Relaxed structures: Im-3m Nb(100) on Fm-3m LuS(100)

5 cells of Nb(100) on 4 of LuS(100), with [012] along [011]; the film is strained by +2.5% and +2.5% in the plane and −2.7% along its normal. The learned potential PET-MAD placed the film on the substrate, for up to three pairs of terminations. DFT then relaxed up to 6 Å on each side of the interface, with the rest of the substrate held and the rest of the film rigid, and the same atoms of each slab alone.

The interface (Lu20Nb35S20), relaxed in r2SCAN+rVV10:
75
Lattice="7.5511 0 0 0 7.5511 0 0 0 35.84" pbc="T T F"
S 1.89 1.886 6.589
S 5.666 1.886 6.589
S 1.89 5.662 6.589
S 5.666 5.662 6.589
Lu 0.002 3.773 6.91
Lu 3.778 3.773 6.91
Lu 0.002 7.548 6.91
Lu 3.778 7.548 6.91
Lu 1.888 1.888 9.412
Lu 5.664 1.888 9.412
Lu 1.888 5.663 9.412
Lu 5.664 5.663 9.412
S 0 0.001 9.473
S 3.776 0.001 9.473
S 0 3.777 9.473
S 3.776 3.777 9.473
Lu 0 0 12.108
Lu 3.776 0 12.108
S 1.888 1.888 12.108
S 5.663 1.888 12.108
Lu 0 3.776 12.108
Lu 3.776 3.776 12.108
S 1.888 5.663 12.108
S 5.663 5.663 12.108
S 0 0.006 14.74
S 3.77 0.002 14.741
Lu 1.887 1.889 14.724
S 0.003 3.774 14.74
S 3.772 3.773 14.741
Lu 5.662 1.889 14.832
Lu 1.885 5.665 14.832
Lu 5.663 5.664 14.774
S 1.884 1.89 17.308
Lu 3.836 0.074 17.37
Lu 7.486 3.709 17.367
Lu 3.702 3.84 17.37
Lu 0.067 7.489 17.368
S 5.662 1.89 17.587
S 1.886 5.666 17.587
S 5.662 5.666 18.514
Nb 6.101 0.442 19.795
Nb 1.885 1.891 19.832
Nb 5.223 3.339 19.794
Nb 0.438 5.227 19.795
Nb 3.335 6.105 19.794
Nb 4.093 1.069 21.294
Nb 7.231 2.713 21.295
Nb 2.708 4.097 21.294
Nb 1.065 7.236 21.294
Nb 5.662 5.667 21.367
Nb 6.366 0.387 22.945
Nb 1.887 1.891 22.863
Nb 4.961 3.398 22.945
Nb 0.382 4.965 22.945
Nb 3.393 6.37 22.945
Nb 4.154 1.138 24.502
Nb 7.175 2.648 24.502
Nb 2.644 4.159 24.502
Nb 5.664 5.669 24.502
Nb 1.134 7.179 24.502
Nb 6.422 0.385 26.121
Nb 1.891 1.895 26.121
Nb 4.911 3.405 26.121
Nb 0.381 4.915 26.121
Nb 3.401 6.426 26.121
Nb 4.153 1.137 27.759
Nb 7.174 2.647 27.759
Nb 2.643 4.157 27.759
Nb 5.663 5.668 27.759
Nb 1.133 7.178 27.759
Nb 6.417 0.377 29.161
Nb 1.887 1.887 29.161
Nb 4.907 3.397 29.161
Nb 0.376 4.908 29.161
Nb 3.397 6.418 29.161

The strained slab of Im-3m Nb(100) alone (Nb35), relaxed in r2SCAN+rVV10:
35
Lattice="7.5511 0 0 0 7.5511 0 0 0 22.4" pbc="T T F"
Nb 6.424 0.386 6.608
Nb 1.893 1.896 6.608
Nb 4.914 3.406 6.608
Nb 0.383 4.917 6.608
Nb 3.403 6.427 6.608
Nb 4.159 1.141 7.982
Nb 7.179 2.652 7.982
Nb 2.648 4.162 7.982
Nb 5.669 5.672 7.982
Nb 1.138 7.182 7.982
Nb 6.424 0.387 9.607
Nb 1.894 1.897 9.607
Nb 4.914 3.408 9.607
Nb 0.383 4.918 9.607
Nb 3.404 6.428 9.607
Nb 4.16 1.143 11.196
Nb 7.181 2.654 11.196
Nb 2.65 4.164 11.196
Nb 5.671 5.674 11.196
Nb 1.14 7.184 11.196
Nb 6.428 0.39 12.816
Nb 1.897 1.9 12.816
Nb 4.918 3.41 12.816
Nb 0.387 4.92 12.816
Nb 3.407 6.431 12.816
Nb 4.159 1.142 14.454
Nb 7.18 2.652 14.454
Nb 2.649 4.162 14.454
Nb 5.67 5.673 14.454
Nb 1.139 7.183 14.454
Nb 6.423 0.382 15.855
Nb 1.893 1.892 15.855
Nb 4.913 3.403 15.855
Nb 0.382 4.913 15.855
Nb 3.403 6.423 15.855
